Relaxed structures: amorphous Al72Y28 oxide

A learned potential made each cell by melting and quenching, and DFT then relaxed it at 0 K.

A cell of the glass, with its volume free (Al29O60Y11), relaxed in r2SCAN+rVV10:
100
Lattice="10.5812 0 0 0 10.5812 0 0 0 10.5812" pbc="T T T"
O 4.283 7.735 0.025
O 5.68 10.092 0.169
O 2.101 3.591 0.401
O 7.329 8.096 0.391
O 9.987 2.801 0.578
O 3.521 1.449 1.008
Al 5.62 8.346 1.034
O 0.14 5.858 1.12
O 10.169 8.875 1.229
Al 3.001 8.436 1.261
O 8.312 0.136 1.4
Al 8.458 8.976 1.432
Al 4.875 0.468 1.539
O 7.24 4.134 1.516
O 6.246 1.628 1.764
O 2.968 6.644 1.93
O 4.476 9.321 2.056
Al 5.855 3.289 2.236
Y 9.578 4.13 2.198
O 4.422 4.358 2.155
Al 1.329 6.125 2.385
O 5.832 7.02 2.38
Y 2.4 2.742 2.504
O 2.121 9.335 2.534
Al 7.771 0.978 2.849
Al 4.563 5.919 3.114
O 8.155 8.437 3.087
O 1.077 4.542 3.158
O 4.083 0.81 3.426
O 8.616 2.457 3.375
Y 0.177 9.314 3.411
O 0.702 7.206 3.575
Al 3.449 9.722 3.642
O 0.692 1.649 3.725
O 8.579 5.669 3.725
Al 7.191 6.884 3.676
O 6.614 0.136 3.982
O 5.851 2.899 3.959
O 9.076 0.12 4.183
O 5.996 5.579 4.411
Al 5.358 1.321 4.532
O 3.45 5.756 4.588
O 4.225 8.486 4.551
Al 7.774 9.463 4.619
Y 7.604 3.897 4.766
Al 9.722 1.816 4.905
O 2.875 2.71 4.893
Y 0.04 5.763 5.032
O 2.237 10.267 5
Al 1.739 1.395 5.124
O 7.09 7.856 5.207
O 9.788 3.748 5.387
Al 3.081 4.273 5.616
Al 3.679 7.26 5.562
O 10.481 8.781 5.676
O 8.299 2.004 6.159
Al 5.687 5.441 6.199
Al 1.501 9.232 6.218
O 0.456 1.291 6.328
O 5.624 1.337 6.258
O 1.679 4.841 6.441
O 7.676 9.727 6.466
O 4.494 4.238 6.63
O 2.338 7.716 6.566
O 5.038 6.975 6.707
Al 7.227 0.791 6.767
O 7.113 4.627 6.813
Al 6.341 8.297 6.853
O 10.174 6.239 7.152
Y 9.447 8.397 7.532
Y 9.13 3.922 7.596
Al 1.237 5.745 7.848
O 1.553 9.895 7.821
Y 5.557 2.874 8.04
O 5.225 9.213 7.952
Al 0.604 0.88 8.146
O 7.465 7.603 8.074
O 7.021 0.792 8.522
O 10.012 2.245 8.629
Y 3.203 8.391 8.654
O 4.336 1.159 8.914
O 2.501 6.301 8.923
O 0.319 4.711 9.084
Al 5.553 10.529 9.065
O 1.742 1.842 9.176
O 10.03 10.302 9.22
O 7.478 3.256 9.278
O 10.429 7.629 9.384
Al 7.229 6.939 9.639
O 4.398 3.554 9.69
Al 0.673 3.101 9.931
O 5.983 5.737 9.938
Al 3.296 2.17 9.996
O 8.498 5.703 9.988
Y 8.56 1.382 10.097
Al 10.216 6.053 10.09
Al 0.326 9.102 10.248
Al 7.179 4.531 10.405
Y 3.744 5.403 10.535
O 2.047 9.001 10.453

A cell of the glass, with its volume free (Al29O60Y11), relaxed in r2SCAN+rVV10:
100
Lattice="10.5865 0 0 0 10.5865 0 0 0 10.5865" pbc="T T T"
Al 5.332 4.652 0.026
O 4.386 3.179 0.089
Al 10.184 6.727 0.092
O 3.579 8.169 0.129
O 5.904 9.606 0.12
Al 7.128 0.248 0.223
O 1.429 6.561 0.195
O 9.651 2.677 0.448
Y 8.467 4.427 0.508
Y 6.354 7.606 0.646
Al 10.266 9.624 0.735
O 8.752 10.42 0.669
O 0.762 0.437 0.93
O 8.487 7.1 0.899
O 3.598 0.333 1.053
O 6.797 1.428 1.421
O 2.055 3.882 1.427
O 5.744 5.542 1.465
O 10.258 5.511 1.498
Al 1.479 5.539 1.703
Al 3.268 8.057 1.877
Al 2.189 0.366 2.193
O 3.049 6.359 2.178
O 10.241 8.692 2.248
Y 8.841 1.642 2.315
Y 5.004 2.008 2.314
O 8.054 3.687 2.416
Al 8.694 7.902 2.512
O 7.233 8.815 2.497
O 4.864 7.968 2.621
O 2.154 9.147 2.564
Al 4.716 5.926 2.864
O 2.877 1.862 2.953
Al 2.384 3.559 3.282
O 10.396 2.658 3.54
O 4.039 4.321 3.458
O 1.305 5.072 3.503
Al 5.837 9.24 3.516
O 4.99 0.164 3.643
Y 9.536 4.654 3.649
Al 0.683 9.105 3.722
O 1.042 0.271 3.771
O 8.683 6.855 3.951
O 5.893 6.145 4.244
O 8.129 0.996 4.477
Al 0.702 1.744 4.708
O 5.765 2.666 4.666
O 1.026 7.665 4.74
O 9.668 9.077 4.798
O 2.015 2.977 5.025
Al 1.456 5.998 4.965
Al 7.173 7.1 4.956
O 6.452 8.704 5.106
O 8.181 3.95 5.197
Y 3.994 1.374 5.309
Al 7.392 2.372 5.29
Y 5.083 4.601 5.53
Al 8.993 10.477 5.544
Al 9.887 7.434 5.607
O 10.497 5.627 5.781
O 10.386 0.9 6.029
O 2.879 5.917 5.99
O 3.384 9.229 6.329
O 8.195 6.856 6.432
O 5.43 0.846 6.775
Al 3.308 7.514 6.775
O 2.349 1.32 6.96
O 4.187 3.268 6.985
O 7.798 2.32 7.115
Y 8.967 4.363 7.127
O 4.988 7.233 7.13
O 8.15 10.112 7.062
Y 5.927 9.443 7.214
Y 2.14 3.797 7.323
O 6.452 4.847 7.34
O 0.128 3.075 7.394
O 10.16 7.956 7.376
Al 0.616 1.251 7.59
Al 2.887 10.35 7.605
Al 8.353 0.928 8.102
Al 8.687 7.275 8.136
Al 5.924 6.266 8.229
O 1.272 10.112 8.224
Y 5.798 2.595 8.28
O 2.293 7.499 8.285
Al 0.794 8.49 8.491
O 4.157 10.162 8.747
O 7.079 7.527 8.837
O 9.926 1.023 8.861
O 7.023 0.908 9.205
O 9.396 5.954 9.162
O 2.638 4.835 9.276
O 1.686 2.295 9.537
O 4.829 6.102 9.652
Al 2.925 6.599 9.746
O 6.762 4.088 9.809
O 10.453 8.436 10.018
Al 0.227 1.673 10.284
Al 2.646 3.461 10.417
Al 4.187 9.849 10.427

A cell of the glass, with its volume free (Al28O60Y12), relaxed in r2SCAN+rVV10:
100
Lattice="10.6818 0 0 0 10.6818 0 0 0 10.6818" pbc="T T T"
Al 2.138 0.429 0.05
Y 4.615 8.701 0.214
O 9.233 10.471 0.192
O 10.368 2.251 0.271
Al 9.978 4.007 0.281
O 9.96 5.876 0.327
O 2.101 6.312 0.533
O 6.236 10.082 0.507
O 5.993 2.013 0.873
Al 3.145 2.929 1.144
O 7.48 5.717 1.286
O 0.987 10.521 1.271
Al 10.164 0.896 1.409
O 9.688 8.351 1.5
Y 1.245 8.363 1.59
O 3.094 1.1 1.652
Y 7.39 3.259 1.834
O 1.772 3.856 1.948
Y 7.849 9.524 1.895
O 9.686 3.958 2.114
Al 2.125 5.558 2.14
O 5.602 7.803 2.077
O 3.328 8.845 2.136
O 8.637 1.062 2.362
Y 9.542 6.32 2.52
Al 6.694 6.589 2.545
O 4.282 3.268 2.607
Al 1.823 0.276 2.949
O 0.498 1.494 2.918
Al 0.41 3.209 2.924
O 3.673 5.982 2.885
Y 4.888 1.168 2.974
O 0.944 6.507 2.955
Al 4.19 7.729 3.149
O 7.887 7.614 3.33
Al 4.599 4.642 3.617
O 6.331 5.191 3.601
O 1.012 9.445 3.583
O 6.665 2.174 3.674
O 7.495 10.067 4.014
Al 8.023 1.098 4.103
O 3.079 0.444 4.249
O 9.072 5.369 4.527
O 0.587 3.59 4.579
O 4.587 7.687 4.821
Al 7.986 8.567 4.97
Al 7.424 5.376 5.112
Al 0.549 9.069 5.214
O 4.213 4.626 5.298
O 8.933 1.634 5.435
Al 10.493 4.896 5.415
O 9.679 8.337 5.519
O 7.171 6.973 5.747
Al 2.843 10.291 5.835
O 2.112 8.527 6.13
O 0.885 10.587 6.069
Y 0.181 1.975 6.161
O 6.962 4.143 6.25
O 1.182 5.648 6.201
Al 5.629 8.385 6.17
O 4.687 9.939 6.174
Y 3.148 6.491 6.337
Al 5.268 3.827 6.435
O 7.201 9.167 6.536
O 4.973 2.182 6.829
O 9.923 4.137 6.915
O 2.94 0.451 7.443
Al 4.725 0.524 7.388
O 4.948 7.38 7.456
Y 8.585 7.681 7.672
O 1.63 3.127 7.78
Al 0.721 4.862 7.829
O 4.732 4.665 7.939
Y 8.183 3.309 8.057
O 9.926 1.946 8.257
O 10.307 6.358 8.328
Y 1.371 9.496 8.31
Al 5.58 6.134 8.511
O 9.632 9.51 8.547
Y 3.62 2.778 8.653
O 7.285 5.804 8.667
O 2.188 5.944 8.673
O 4.978 0.854 9.096
Al 9.335 0.513 9.18
O 7.686 1.265 9.183
Al 0.714 2.386 9.329
O 0.796 0.52 9.413
O 0.468 4.234 9.622
Al 0.618 6.355 9.833
O 4.741 6.659 9.994
O 8.223 7.732 9.993
Al 3.298 5.666 10.052
O 0.596 8.148 10.071
O 2.884 9.651 10.077
Al 6.314 0.905 10.228
O 8.338 4.025 10.24
O 2.321 2.158 10.316
Al 8.169 5.924 10.283
Al 9.617 8.766 10.338
O 3.784 4.096 10.6

A cell of the glass, with its volume free (Al29O60Y11), relaxed in r2SCAN+rVV10:
100
Lattice="10.6697 0 0 0 10.6697 0 0 0 10.6697" pbc="T T T"
Al 9.75 7.283 0.021
Y 4.399 6.318 0.067
Al 9.883 9.997 0.108
O 8.681 8.677 0.173
O 9.261 0.951 0.425
O 10.406 3.614 0.441
Al 1.888 8.396 0.396
O 4.528 1.803 0.514
Al 6.969 8.615 0.691
O 6.508 10.31 0.717
O 5.381 4.582 1.066
O 0.438 9.454 1.243
Al 4.09 3.365 1.263
O 8.052 4.589 1.429
Y 1.186 4.991 1.429
O 2.395 6.954 1.42
O 10.174 6.515 1.504
O 7.197 2.222 1.773
O 2.501 3.214 2.003
O 6.94 7.469 2.094
Y 9.482 2.411 2.177
Al 6.564 3.867 2.233
Y 5.637 0.711 2.514
O 0.696 1.112 2.624
O 4.877 9.149 2.789
O 4.983 3.105 2.973
Y 8.694 6.123 3.006
O 2.108 8.902 2.98
Al 0.642 10.036 2.964
Al 2.164 1.902 3.095
O 3.447 0.741 3.212
O 10.307 4.295 3.168
Al 2.442 7.15 3.265
Al 5.679 7.688 3.324
O 1.919 5.45 3.498
O 4.209 6.651 3.568
Al 3.482 9.732 3.636
O 7.099 4.597 3.831
O 9.738 9.545 3.786
O 6.859 10.449 3.986
O 9.186 1.611 4.213
Y 3.929 4.531 4.321
Al 0.849 4.375 4.436
Al 8.496 10.666 4.423
O 1.986 2.947 4.515
O 6.571 7.572 4.838
O 9.37 7.225 4.974
O 1.428 7.496 4.995
O 1.128 10.129 4.992
Al 10.594 8.62 5.167
O 3.817 9.453 5.324
Al 7.022 4.26 5.546
Al 9.457 2.37 5.74
O 10.445 3.86 5.816
Al 7.89 7.125 5.932
O 2.269 4.966 6.017
Y 5.944 9.454 6.042
O 5.338 4.232 6.082
O 8.174 0.055 6.186
O 7.827 2.827 6.225
Al 2.416 10.103 6.182
O 7.936 5.447 6.441
Al 1.685 6.527 6.385
O 5.615 0.871 6.552
O 2.908 1.033 6.719
Y 1.667 2.753 6.683
O 10.154 9.083 6.86
O 10.316 1.505 7.06
Al 7.103 1.528 7.195
O 7.34 7.939 7.373
Al 9.383 10.577 7.519
O 0.511 6.774 7.591
Al 4.383 1.466 7.658
O 2.127 9.188 7.697
Y 9.697 5.047 7.785
O 4.857 8.573 7.822
Al 5.159 4.132 7.858
O 3.572 3.219 8.043
Al 0.527 8.562 8.242
O 5.954 2.561 8.336
Al 6.022 7.399 8.428
O 8.073 0.787 8.511
O 0.87 3.833 8.493
O 5.343 5.707 8.582
O 4.225 0.279 8.941
Al 3.555 9.164 8.9
O 10.38 10.231 9.051
O 8.636 3.456 9.209
Y 10.342 1.997 9.435
Al 2.368 3.495 9.367
O 9.133 5.995 9.702
O 3.093 7.66 9.723
O 1.966 1.858 9.863
O 0.502 7.943 9.921
O 6.094 7.691 10.162
Y 6.952 1.46 10.31
Al 3.3 0.814 10.36
O 3.036 4.484 10.594
Al 8.915 4.498 10.604
O 2.811 9.864 10.651

A cell of the glass, with its volume free (Al29O60Y11), relaxed in r2SCAN+rVV10:
100
Lattice="10.6616 0 0 0 10.6616 0 0 0 10.6616" pbc="T T T"
O 0.062 8.917 0.245
O 2.608 10.275 0.153
O 0.631 3.512 0.311
Al 6.894 3.083 0.488
O 8.465 7.135 0.499
O 7.623 10.284 0.483
O 4.133 6.687 0.692
Al 5.976 0.579 0.813
Al 10.393 7.158 0.806
Y 6.342 6.08 0.864
Al 1.279 9.792 1.206
Y 2.328 2.102 1.327
O 1.19 6.045 1.286
Y 4.221 8.8 1.331
Y 9.201 1.322 1.607
Al 2.953 5.822 1.633
Al 0.401 4.502 1.745
O 0.647 0.653 1.761
O 6.91 1.759 1.83
O 3.394 4.126 1.769
O 7.277 4.333 1.775
O 6.176 7.86 2.114
Y 8.052 8.78 2.068
O 5.179 10.518 2.21
O 2.176 8.708 2.274
O 10.053 7.766 2.443
O 9.696 5.14 2.659
O 1.141 3.402 2.905
O 9.327 2.673 3.241
O 8.787 10.594 3.324
O 3.24 1.689 3.365
Al 8.195 4.196 3.359
O 2.941 6.306 3.397
Y 5.531 1.379 3.651
Al 9.574 6.602 3.722
Al 1.634 7.96 3.807
Y 3.195 3.835 3.99
O 6.956 3.165 4.239
O 7.868 5.889 4.226
O 0.69 9.428 4.348
Al 0.118 3.248 4.392
O 8.579 8.168 4.364
Al 9.641 9.588 4.5
O 0.513 6.725 4.571
O 4.966 5.151 4.778
Al 3.975 6.615 4.831
Y 2.004 0.404 4.899
Al 7.155 7.323 5.003
O 5.42 7.747 4.986
O 2.986 8.266 4.99
Y 8.509 1.673 5.219
O 9.41 4.009 5.265
O 1.454 4.104 5.28
O 4.16 0.028 5.426
O 0.257 1.7 5.379
O 4.661 2.665 5.505
Al 5.962 3.904 5.475
O 6.58 0.769 5.617
Al 4.384 9.011 5.72
Al 1.236 5.721 5.836
O 9.246 10.209 6.077
O 2.967 6.015 6.323
Al 5.085 1.202 6.423
O 7.265 8.039 6.681
O 6.947 3.949 6.91
O 1.797 0.474 7.16
O 0.218 5.986 7.207
Al 8.355 9.339 7.249
Al 0.325 1.501 7.33
O 9.101 2.007 7.376
Y 9.318 4.3 7.371
O 4.626 8.861 7.464
Al 3.649 5.332 7.83
Al 5.923 7.732 7.824
O 5.217 6.18 7.926
O 4.617 1.131 8.073
O 0.58 3.123 8.073
O 4.569 3.887 8.174
Al 6.34 4.789 8.345
O 7.962 5.71 8.437
O 7.585 10.508 8.397
O 9.306 8.462 8.469
Al 1.007 6.65 8.626
O 1.491 8.382 8.617
Y 3.165 10.182 8.688
O 10.336 0.359 8.884
Al 8.715 1.195 8.883
O 2.23 5.325 8.937
Al 4.423 2.478 9.193
Al 0.051 9.297 9.159
O 6.813 7.927 9.337
Al 1.505 3.662 9.431
Al 8.626 7.024 9.365
Al 6.83 9.622 9.723
O 2.782 2.496 9.79
O 10.368 6.457 9.785
O 6.364 4.4 10.045
O 8.304 2.218 10.248
O 5.217 9.989 10.252
O 5.429 2.041 10.576
